La4PS7 (P-4m2)

La4PS7 was built from La4AsTe7 (P-4m2; itself a constructed crystal) by replacing Te by S, then replacing As by P.

We optimised the atoms and lattice with plane-wave r2SCAN in our DFT code, keeping the symmetry. We then ran GAM (VASP) on the result. For comparison we relaxed it with PBEsol (our DFT code) and the machine-learned potential SevenNet-0.

Computing times, on virtual CPUs of a shared Intel Xeon server
Method | k-points | One run
r2SCAN (our DFT code) | 8×8×2 | 3.1 min on 1 CPU
PBEsol (our DFT code) | 8×8×2 | 2.1 min on 1 CPU
GAM (VASP) | 8×8×2 | not given
r2SCAN+SOC (our DFT code) | 8×8×2 | 5.5 min on 2 CPUs
HSE06 (our DFT code) | 8×8×2 | 3 min on 6 CPUs
HISS (our DFT code) | 8×8×2 | 3.6 min on 6 CPUs
SevenNet-0 | n/a | under 1 s on 1 CPU
One run is the wall time to compute the 12-atom cell from scratch, at fixed geometry with those k-points, plus any analysis of its bands, orbitals and charges, which differs between methods.

A machine-learned potential finds that this structure, once disturbed, distorts and gains at least 73 meV per atom. The formation energy's elemental references include orthorhombic P and the S8 molecule. GAM is a nonseparable gradient functional of the Minnesota family, made for molecules, including those with transition metals. The density of states is a broadened average over interpolated bands, and can be 20% or more from the value at the Fermi level itself.

The crystal is tetragonal (P-4m2). Its primitive cell in POSCAR format:
La4PS7
1.0
4.0141 0 0
0 4.0141 0
0 0 16.9417
P S La
1 7 4
Direct
0 0 0
0.5 0.5 0
0.5 0.5 0.5
0 0 0.5
0 0.5 0.3194
0.5 0 0.6806
0 0.5 0.8138
0.5 0 0.1862
0 0.5 0.1422
0.5 0 0.8578
0 0.5 0.6357
0.5 0 0.3643

Formation energy (eV/atom): r2SCAN gives −1.983, PBEsol gives −1.805, SevenNet-0 gives −1.702
Volume per atom (Å³): r2SCAN gives 22.75, PBEsol gives 21.70, SevenNet-0 gives 22.53
Density of states within 0.4 eV of E_F (states/eV per atom): r2SCAN gives 0.16, PBEsol gives 0.17, GAM gives 0.20

It has no band gap in r2SCAN, and the states at the Fermi level are mainly S p and P p. It has none in HSE06 or HISS either.

At 0 K, SevenNet-0 finds it unstable, with imaginary vibration at the zone centre (down to 216i cm⁻¹).